Relaxed surfaces of HfScPt6 (Fm-3m)

Miller indices refer to the conventional cell with roughly a = 8.0 Å. A slab's termination, or an adsorbate's site, needn't be the most stable one. Unless it was free, the lattice is the bulk crystal's, which may come from another functional.

A (111) slab (3 Hf, 18 Pt and 3 Sc atoms), relaxed in r2SCAN with the first 8 atoms held:
24
Lattice="5.645 0 0 -2.8225 4.8887 0 0 0 26.5228" pbc="T T F"
Pt 1.411 0.815 12.109
Pt 4.234 0.815 12.109
Hf 0 3.259 12.109
Pt 2.823 3.259 12.109
Sc 0 0 14.414
Pt 2.823 0 14.414
Pt -1.411 2.444 14.414
Pt 1.411 2.444 14.414
Pt 2.823 0.03 7.509
Pt 1.438 2.429 7.509
Pt 4.207 2.429 7.509
Hf 0 0 7.557
Sc 2.823 1.63 9.723
Pt 0 1.629 9.811
Pt -1.412 4.074 9.811
Pt 1.412 4.074 9.811
Pt 0 1.63 16.701
Pt -1.411 4.074 16.701
Pt 1.411 4.074 16.701
Hf 2.823 1.63 16.807
Pt 1.436 0.829 19.004
Pt 4.209 0.829 19.004
Pt 2.823 3.231 19.004
Sc 0 3.259 19.025

A (110) slab (4 Hf, 24 Pt and 4 Sc atoms), relaxed in r2SCAN:
32
Lattice="5.645 0 0 0 7.9833 0 0 0 26.29" pbc="T T F"
Pt 1.433 2.016 7.649
Pt 4.212 2.016 7.649
Sc 2.823 0.041 8.921
Hf 2.823 3.916 8.982
Pt 0 4.025 8.979
Pt 0 7.967 8.991
Pt 1.424 5.985 10.211
Pt 4.221 5.985 10.211
Pt 1.416 1.995 10.364
Pt 4.229 1.995 10.364
Sc 0 4.031 11.722
Pt 2.823 4.024 11.729
Hf 0 7.935 11.717
Pt 2.823 7.949 11.722
Pt 1.404 1.993 13.131
Pt 4.241 1.993 13.131
Pt 1.418 5.985 13.159
Pt 4.227 5.985 13.159
Pt 0 0.032 14.561
Sc 2.823 0.04 14.568
Hf 2.823 3.943 14.573
Pt 0 3.958 14.568
Pt 1.406 5.987 15.926
Pt 4.239 5.987 15.926
Pt 1.398 1.994 16.079
Pt 4.247 1.994 16.079
Pt 2.823 0.033 17.311
Pt 2.823 3.975 17.299
Hf 0 7.907 17.308
Sc 0 4.032 17.369
Pt 1.39 6.007 18.641
Pt 4.255 6.007 18.641

A (331) slab (6 Hf, 36 Pt and 6 Sc atoms), relaxed in r2SCAN with the first 24 atoms held:
48
Lattice="5.645 0 0 2.8225 12.303 0 0 0 26.9046" pbc="T T F"
Pt 2.823 5.18 11.163
Sc 5.645 5.18 11.163
Pt 4.234 11.332 11.163
Pt 7.056 11.332 11.163
Pt 2.823 1.295 12.079
Hf 5.645 1.295 12.079
Pt 4.234 7.447 12.079
Pt 7.056 7.447 12.079
Pt 1.411 3.561 12.994
Pt 4.234 3.561 12.994
Sc 2.823 9.713 12.994
Pt 5.645 9.713 12.994
Hf 2.823 5.828 13.91
Pt 5.645 5.828 13.91
Pt 4.234 11.979 13.91
Pt 7.056 11.979 13.91
Sc 2.823 1.943 14.826
Pt 5.645 1.943 14.826
Pt 4.234 8.094 14.826
Pt 7.056 8.094 14.826
Pt 1.411 4.209 15.742
Pt 4.234 4.209 15.742
Pt 2.823 10.36 15.742
Hf 5.645 10.36 15.742
Pt 1.428 2.366 7.666
Pt 4.217 2.366 7.666
Hf 2.823 4.55 8.506
Pt 5.645 4.662 8.481
Pt 5.645 0.647 9.447
Sc 2.823 0.69 9.353
Pt 4.269 6.826 9.366
Pt 7.021 6.826 9.366
Pt 1.419 2.931 10.283
Pt 4.226 2.931 10.283
Pt 2.823 9.102 10.303
Hf 5.645 9.052 10.321
Pt 1.406 0.313 16.619
Pt 4.239 0.313 16.619
Pt 2.823 6.452 16.584
Sc 5.645 6.473 16.652
Hf 5.645 2.512 17.509
Pt 2.823 2.622 17.463
Pt 4.273 8.742 17.53
Pt 7.017 8.742 17.53
Pt 5.645 10.915 18.416
Sc 2.823 10.982 18.457
Pt 1.393 0.936 19.23
Pt 4.252 0.936 19.23

A (100) slab (3 Hf, 18 Pt and 3 Sc atoms), relaxed in r2SCAN:
24
Lattice="5.645 0 0 0 5.645 0 0 0 26.9749" pbc="T T F"
Pt 4.206 1.417 7.736
Pt 4.206 4.228 7.736
Sc 0.075 0 9.447
Pt 2.783 0 9.497
Pt 0.096 2.823 9.46
Hf 2.782 2.823 9.492
Pt 1.403 1.409 11.471
Pt 4.228 1.416 11.519
Pt 1.403 4.236 11.471
Pt 4.228 4.229 11.519
Pt 2.772 0 13.487
Hf 5.637 0 13.487
Pt 0.039 2.823 13.487
Sc 2.827 2.823 13.487
Pt 1.403 1.409 15.504
Pt 4.228 1.416 15.455
Pt 1.403 4.236 15.504
Pt 4.228 4.229 15.455
Sc 0.075 0 17.528
Pt 2.783 0 17.478
Pt 0.096 2.823 17.515
Hf 2.782 2.823 17.482
Pt 4.206 1.417 19.239
Pt 4.206 4.228 19.239
